Relaxed surfaces of MgIr2RhGeAl (Pnma)

Miller indices refer to the conventional cell with roughly a = 6.0 Å, b = 4.3 Å, c = 12.9 Å. A slab's termination, or an adsorbate's site, needn't be the most stable one. Unless it was free, the lattice is the bulk crystal's, which may come from another functional.

A (001) slab (4 Al, 4 Ge, 8 Ir, 4 Mg and 4 Rh atoms), relaxed in RPBE:
24
Lattice="4.3238 0 0 0 6.1324 0 0 0 25.3261" pbc="T T F"
Mg 1.081 4.589 6.968
Ge 1.081 1.567 7.104
Rh 3.243 0.138 7.396
Ir 3.243 2.908 7.423
Al 3.243 4.616 9.268
Ir 1.081 3.142 9.448
Ir 1.081 6.125 9.419
Al 3.243 1.537 9.508
Mg 1.081 1.556 11.545
Rh 3.243 3.117 11.56
Ge 1.081 4.602 11.588
Ir 3.243 6.076 11.551
Ge 3.243 1.531 13.738
Ir 1.081 0.057 13.775
Rh 1.081 3.016 13.766
Mg 3.243 4.577 13.781
Al 1.081 4.595 15.819
Ir 3.243 0.007 15.907
Ir 3.243 2.99 15.878
Al 1.081 1.516 16.058
Ir 1.081 3.224 17.903
Rh 1.081 5.995 17.93
Ge 3.243 4.565 18.222
Mg 3.243 1.544 18.358

A (001) slab with H added as an adsorbate (8 Al, 8 Ge, 1 H, 16 Ir, 8 Mg and 8 Rh atoms), relaxed in RPBE with the first 32 atoms held:
49
Lattice="4.3238 6.1324 0 -4.3238 6.1324 0 0 0 25.3261" pbc="T T F"
Mg 1.081 4.589 5.718
Mg 1.081 10.721 5.718
Ge 1.081 1.567 5.854
Ge 1.081 7.7 5.854
Rh -1.081 6.27 6.146
Rh 3.243 6.27 6.146
Ir -1.081 2.908 6.173
Ir -1.081 9.041 6.173
Al -1.081 4.616 8.018
Al 3.243 4.616 8.018
Ir 1.081 3.142 8.198
Ir -3.243 6.125 8.169
Ir 1.081 6.125 8.169
Ir 1.081 9.275 8.198
Al -1.081 1.537 8.258
Al -1.081 7.669 8.258
Mg 1.081 1.556 10.295
Rh -1.081 3.117 10.31
Ge -3.243 4.602 10.338
Ge 1.081 4.602 10.338
Ir -1.081 6.076 10.301
Ir 3.243 6.076 10.301
Mg 1.081 7.688 10.295
Rh -1.081 9.249 10.31
Rh 1.081 3.016 12.516
Mg -1.081 4.577 12.531
Ir -3.243 6.189 12.525
Ir 1.081 6.189 12.525
Ge -1.081 7.663 12.488
Ge 3.243 7.663 12.488
Rh 1.081 9.148 12.516
Mg -1.081 10.709 12.531
Ir -1.082 2.997 14.636
Al 1.081 4.618 14.56
Ir -1.08 9.129 14.636
Al 1.081 10.698 14.563
Ir -1.083 6.145 14.657
Ir 3.245 6.145 14.657
Al -3.243 7.652 14.825
Al 1.081 7.657 14.782
Ir 1.081 3.294 16.646
Rh -3.243 5.903 16.66
Rh 1.081 6.057 16.733
Ir 1.081 9.283 16.739
Ge -1.083 4.563 17.013
Ge -1.079 10.695 17.013
Mg -0.994 1.536 17.088
Mg -1.168 7.668 17.088
H 1.081 7.741 17.651

A (001) slab with H added as an adsorbate (8 Al, 8 Ge, 1 H, 16 Ir, 8 Mg and 8 Rh atoms), relaxed in RPBE with the first 32 atoms held:
49
Lattice="4.3238 6.1324 0 -4.3238 6.1324 0 0 0 25.3261" pbc="T T F"
Mg 1.081 4.589 5.718
Mg 1.081 10.721 5.718
Ge 1.081 1.567 5.854
Ge 1.081 7.7 5.854
Rh -1.081 6.27 6.146
Rh 3.243 6.27 6.146
Ir -1.081 2.908 6.173
Ir -1.081 9.041 6.173
Al -1.081 4.616 8.018
Al 3.243 4.616 8.018
Ir 1.081 3.142 8.198
Ir -3.243 6.125 8.169
Ir 1.081 6.125 8.169
Ir 1.081 9.275 8.198
Al -1.081 1.537 8.258
Al -1.081 7.669 8.258
Mg 1.081 1.556 10.295
Rh -1.081 3.117 10.31
Ge -3.243 4.602 10.338
Ge 1.081 4.602 10.338
Ir -1.081 6.076 10.301
Ir 3.243 6.076 10.301
Mg 1.081 7.688 10.295
Rh -1.081 9.249 10.31
Rh 1.081 3.016 12.516
Mg -1.081 4.577 12.531
Ir -3.243 6.189 12.525
Ir 1.081 6.189 12.525
Ge -1.081 7.663 12.488
Ge 3.243 7.663 12.488
Rh 1.081 9.148 12.516
Mg -1.081 10.709 12.531
Ir -1.047 3.01 14.64
Al 1.081 4.592 14.562
Ir -1.121 9.145 14.644
Al 1.079 10.724 14.561
Ir -1.081 6.153 14.655
Ir 3.245 6.155 14.653
Al -3.242 7.631 14.814
Al 1.08 7.647 14.795
Ir 1.082 9.339 16.632
Rh 1.086 5.943 16.654
Rh -3.245 5.969 16.679
Ir 1.085 3.096 16.778
Ge -1.078 4.52 16.937
Ge -1.08 10.646 16.96
Mg -1.052 7.641 17.127
Mg 3.22 7.646 17.123
H 0.982 2.711 18.356

A (001) slab with OH added as an adsorbate (8 Al, 8 Ge, 1 H, 16 Ir, 8 Mg, 1 O and 8 Rh atoms), relaxed in RPBE with the first 32 atoms held:
50
Lattice="4.3238 6.1324 0 -4.3238 6.1324 0 0 0 25.3261" pbc="T T F"
Mg 1.081 4.589 5.718
Mg 1.081 10.721 5.718
Ge 1.081 1.567 5.854
Ge 1.081 7.7 5.854
Rh -1.081 6.27 6.146
Rh 3.243 6.27 6.146
Ir -1.081 2.908 6.173
Ir -1.081 9.041 6.173
Al -1.081 4.616 8.018
Al 3.243 4.616 8.018
Ir 1.081 3.142 8.198
Ir -3.243 6.125 8.169
Ir 1.081 6.125 8.169
Ir 1.081 9.275 8.198
Al -1.081 1.537 8.258
Al -1.081 7.669 8.258
Mg 1.081 1.556 10.295
Rh -1.081 3.117 10.31
Ge -3.243 4.602 10.338
Ge 1.081 4.602 10.338
Ir -1.081 6.076 10.301
Ir 3.243 6.076 10.301
Mg 1.081 7.688 10.295
Rh -1.081 9.249 10.31
Rh 1.081 3.016 12.516
Mg -1.081 4.577 12.531
Ir -3.243 6.189 12.525
Ir 1.081 6.189 12.525
Ge -1.081 7.663 12.488
Ge 3.243 7.663 12.488
Rh 1.081 9.148 12.516
Mg -1.081 10.709 12.531
Al 1.089 4.6 14.546
Ir -1.1 6.16 14.643
Ir -1.059 9.156 14.647
Al 1.072 10.69 14.589
Ir -1.089 2.997 14.661
Ir 3.245 6.167 14.664
Al -3.249 7.652 14.805
Al 1.078 7.662 14.761
Ir 1.069 3.245 16.636
Rh 1.073 6.026 16.618
Rh -3.264 5.932 16.665
Ir 0.982 9.191 16.735
Ge -1.081 4.598 16.814
Ge -1.099 10.662 16.983
Mg -1.188 7.639 17.098
Mg -0.999 1.527 17.273
O 1.995 8.44 18.548
H 2.16 9.186 19.146

A (001) slab with OH added as an adsorbate (8 Al, 8 Ge, 1 H, 16 Ir, 8 Mg, 1 O and 8 Rh atoms), relaxed in RPBE with the first 32 atoms held:
50
Lattice="4.3238 6.1324 0 -4.3238 6.1324 0 0 0 25.3261" pbc="T T F"
Mg 1.081 4.589 5.718
Mg 1.081 10.721 5.718
Ge 1.081 1.567 5.854
Ge 1.081 7.7 5.854
Rh -1.081 6.27 6.146
Rh 3.243 6.27 6.146
Ir -1.081 2.908 6.173
Ir -1.081 9.041 6.173
Al -1.081 4.616 8.018
Al 3.243 4.616 8.018
Ir 1.081 3.142 8.198
Ir -3.243 6.125 8.169
Ir 1.081 6.125 8.169
Ir 1.081 9.275 8.198
Al -1.081 1.537 8.258
Al -1.081 7.669 8.258
Mg 1.081 1.556 10.295
Rh -1.081 3.117 10.31
Ge -3.243 4.602 10.338
Ge 1.081 4.602 10.338
Ir -1.081 6.076 10.301
Ir 3.243 6.076 10.301
Mg 1.081 7.688 10.295
Rh -1.081 9.249 10.31
Rh 1.081 3.016 12.516
Mg -1.081 4.577 12.531
Ir -3.243 6.189 12.525
Ir 1.081 6.189 12.525
Ge -1.081 7.663 12.488
Ge 3.243 7.663 12.488
Rh 1.081 9.148 12.516
Mg -1.081 10.709 12.531
Al 1.077 4.602 14.543
Ir -1.08 2.969 14.646
Al -3.232 4.623 14.579
Ir -1.065 9.111 14.625
Ir -1.099 6.124 14.669
Ir 3.256 6.136 14.687
Al -3.24 7.633 14.774
Al 1.091 7.654 14.808
Ir 1.073 3.214 16.59
Ir 1.1 9.405 16.649
Rh 1.085 5.981 16.662
Rh -3.143 6.133 16.765
Ge -1.091 10.686 16.827
Ge -1.061 4.604 16.983
Mg -1.005 7.705 17.103
Mg 3.196 7.692 17.311
O 0.109 0.711 18.595
H 4.259 6.084 19.17

A (001) slab with OH added as an adsorbate (8 Al, 8 Ge, 1 H, 16 Ir, 8 Mg, 1 O and 8 Rh atoms), relaxed in RPBE with the first 32 atoms held:
50
Lattice="4.3238 6.1324 0 -4.3238 6.1324 0 0 0 25.3261" pbc="T T F"
Mg 1.081 4.589 5.718
Mg 1.081 10.721 5.718
Ge 1.081 1.567 5.854
Ge 1.081 7.7 5.854
Rh -1.081 6.27 6.146
Rh 3.243 6.27 6.146
Ir -1.081 2.908 6.173
Ir -1.081 9.041 6.173
Al -1.081 4.616 8.018
Al 3.243 4.616 8.018
Ir 1.081 3.142 8.198
Ir -3.243 6.125 8.169
Ir 1.081 6.125 8.169
Ir 1.081 9.275 8.198
Al -1.081 1.537 8.258
Al -1.081 7.669 8.258
Mg 1.081 1.556 10.295
Rh -1.081 3.117 10.31
Ge -3.243 4.602 10.338
Ge 1.081 4.602 10.338
Ir -1.081 6.076 10.301
Ir 3.243 6.076 10.301
Mg 1.081 7.688 10.295
Rh -1.081 9.249 10.31
Rh 1.081 3.016 12.516
Mg -1.081 4.577 12.531
Ir -3.243 6.189 12.525
Ir 1.081 6.189 12.525
Ge -1.081 7.663 12.488
Ge 3.243 7.663 12.488
Rh 1.081 9.148 12.516
Mg -1.081 10.709 12.531
Ir -1.081 2.978 14.646
Al -3.238 4.607 14.56
Al 1.076 4.607 14.56
Ir -1.081 9.111 14.622
Ir -1.081 6.14 14.66
Ir 3.243 6.137 14.69
Al -3.252 7.646 14.787
Al 1.09 7.646 14.787
Ir 1.077 3.23 16.617
Ir 1.085 9.362 16.617
Rh -3.205 6.025 16.68
Rh 1.043 6.025 16.68
Ge -1.081 10.692 16.855
Ge -1.081 4.584 16.972
Mg -1.081 7.695 17.113
Mg -1.081 1.585 17.346
O 3.243 6.91 19.037
H 3.243 6.065 19.5
